Relaxed surfaces of SrLiBaKH6 (F-43m)

Miller indices refer to the conventional cell with roughly a = 8.7 Å. A slab's termination, or an adsorbate's site, needn't be the most stable one. Unless it was free, the lattice is the bulk crystal's, which may come from another functional.

A (210) slab (6 Ba, 36 H, 6 K, 6 Li and 6 Sr atoms), relaxed in r2SCAN with the first 28 atoms held:
60
Lattice="8.6938 0 0 -4.3469 9.72 0 0 0 28.6516" pbc="T T F"
H 0 4.032 11.932
K -2.173 8.748 11.86
Ba 2.173 8.748 11.86
H 4.347 1.044 12.688
H -2.013 5.832 12.832
Li 0 5.832 12.832
H 2.013 5.832 12.832
Sr 4.347 5.832 12.832
H 0 0.9 12.976
H 0 7.632 13.732
Ba 2.173 2.916 13.804
K 6.52 2.916 13.804
H 4.347 7.92 13.876
H 0 4.932 14.632
Li 0 0 14.776
H 2.013 0 14.776
Sr 4.347 0 14.776
H 6.681 0 14.776
H 4.347 4.788 14.92
H 0 1.8 15.676
Ba -2.173 6.804 15.748
K 2.173 6.804 15.748
H 4.347 2.088 15.82
H 4.347 8.82 16.576
Sr 0 3.888 16.72
H 2.334 3.888 16.72
Li 4.347 3.888 16.72
H 6.36 3.888 16.72
H -0.088 5.901 8.293
Sr 0.026 8.127 8.725
H -0.1 3.345 8.991
H -2.359 7.646 9.09
H 2.406 7.838 9.266
Li 4.401 7.708 9.462
K 1.932 4.978 9.889
Ba -1.736 5.031 10.018
H 4.561 0.088 10.327
H 4.421 6.124 10.446
H 4.328 9.113 10.591
Sr 0.065 1.78 10.657
H 0.026 6.938 10.899
H 6.393 2.182 11.022
Li 4.382 1.895 11.201
H 2.345 2.103 11.263
H 4.202 3.566 12.337
H 0.189 9.108 17.073
H 0.05 6.216 17.238
Ba 6.585 1.01 17.318
K 2.254 1.039 17.504
H 4.38 5.945 17.685
Li 0.073 7.724 18.222
H -1.86 7.746 18.486
H 4.299 3.053 18.731
H 1.986 7.691 18.799
H -0.113 0.749 18.96
Sr 4.462 8.083 18.971
H 0.082 3.993 19.151
Ba 2.48 4.955 19.263
K 6.325 4.864 19.462
H 4.3 6.254 20.567

A (110) slab (4 Ba, 24 H, 4 K, 4 Li and 4 Sr atoms), relaxed in r2SCAN with the first 16 atoms held:
40
Lattice="6.1475 0 0 0 8.6938 0 0 0 28.3222" pbc="T T F"
Li 3.074 0 12.624
H 3.074 2.013 12.624
K 0 2.173 12.624
Sr 3.074 4.347 12.624
Ba 0 6.52 12.624
H 3.074 6.681 12.624
H 1.651 0 14.047
H 4.497 0 14.047
H 1.423 4.347 14.275
H 4.724 4.347 14.275
Sr 0 0 15.698
Ba 3.074 2.173 15.698
H 0 2.334 15.698
Li 0 4.347 15.698
H 0 6.36 15.698
K 3.074 6.52 15.698
H 1.965 0.353 8.264
H 4.183 0.353 8.264
Sr 0 8.623 9.191
H 0 2.443 9.619
K 3.074 6.805 9.649
H 0 6.251 9.661
Ba 3.074 1.9 9.758
Li 0 4.358 9.976
H 1.401 4.492 11.052
H 4.747 4.492 11.052
H 1.57 8.676 11.129
H 4.578 8.676 11.129
H 1.504 4.329 17.193
H 4.643 4.329 17.193
H 1.673 0.145 17.27
H 4.474 0.145 17.27
Li 3.074 0.011 18.346
Ba 0 6.247 18.564
H 3.074 1.904 18.661
K 0 2.458 18.673
H 3.074 6.79 18.703
Sr 3.074 4.276 19.131
H 1.109 4.7 20.059
H 5.038 4.7 20.059

A (331) slab (6 Ba, 36 H, 6 K, 6 Li and 6 Sr atoms), relaxed in r2SCAN with the first 21 atoms held:
60
Lattice="6.1475 0 0 3.0737 13.3981 0 0 0 28.9855" pbc="T T F"
Li 3.074 0.705 12.498
Ba 3.074 11.988 12.997
H 6.147 12.144 12.96
H 1.423 5.315 13.107
H 4.724 5.315 13.107
Sr 6.147 9.872 13.495
H 1.651 1.032 13.883
H 4.497 1.032 13.883
H 6.147 7.6 14.031
K 3.074 7.757 13.994
Li 6.147 5.641 14.493
Ba 3.074 3.526 14.991
H 6.147 3.682 14.954
H 4.497 10.251 15.102
H 7.798 10.251 15.102
Sr 6.147 1.41 15.49
H 1.423 5.968 15.878
H 4.724 5.968 15.878
H 3.074 12.536 16.025
K 6.147 12.693 15.989
Li 3.074 10.577 16.487
H 5.022 13.268 8.122
H 7.273 13.268 8.122
H 6.147 2.173 9.095
Li 6.147 3.946 9.141
Ba 3.074 1.732 9.207
Sr 3.074 13.067 9.17
H 1.339 4.761 9.845
H 4.808 4.761 9.845
K 6.147 11.446 10.073
H 3.074 10.933 10.275
H 3.074 7.246 10.883
Li 3.074 9.138 10.894
H 1.566 0.23 10.998
H 4.582 0.23 10.998
Sr 3.074 4.905 11.39
Ba 6.147 6.901 11.406
H 3.074 2.575 11.765
H 4.652 9.266 11.768
H 7.643 9.266 11.768
K 6.147 2.566 12.114
H 1.776 1.96 16.776
H 4.372 1.96 16.776
H 3.074 8.671 16.964
Ba 6.147 8.723 17.4
Sr 3.074 6.347 17.633
H 3.074 3.945 17.727
K 6.147 4.733 17.875
Li 3.074 2.077 17.955
H 4.577 11.104 17.999
H 7.718 11.104 17.999
H 3.074 0.419 18.77
H 4.856 7.047 18.828
H 7.439 7.047 18.828
Ba 3.074 13.212 18.849
K 3.074 9.294 19.914
H 6.147 9.305 19.868
Sr 6.147 11.605 19.977
H 4.193 12.327 20.737
H 8.102 12.327 20.737

A (100) slab (3 Ba, 18 H, 3 K, 3 Li and 3 Sr atoms), relaxed in r2SCAN with the first 10 atoms held:
30
Lattice="6.1475 0 0 0 6.1475 0 0 0 26.828" pbc="T T F"
Li 0 0 12.247
H 1.423 1.423 12.247
H 4.724 1.423 12.247
Sr 3.074 3.074 12.247
H 1.423 4.724 12.247
H 4.724 4.724 12.247
H 0 0 14.26
Ba 3.074 0 14.42
K 0 3.074 14.42
H 3.074 3.074 14.581
Sr 0 0 7.536
H 1.55 1.71 8.064
H 4.598 1.71 8.064
Li 3.074 3.074 8.126
H 1.55 4.438 8.064
H 4.598 4.438 8.064
K 3.074 0 9.74
Ba 0 3.074 9.725
H 0 0 9.981
H 3.074 3.074 9.967
Sr 0 0 16.612
Li 3.074 3.074 16.668
H 1.593 1.703 16.938
H 4.554 1.703 16.938
H 1.593 4.445 16.938
H 4.554 4.445 16.938
Ba 0 3.074 18.665
K 3.074 0 18.835
H 0 0 19.106
H 3.074 3.074 19.294
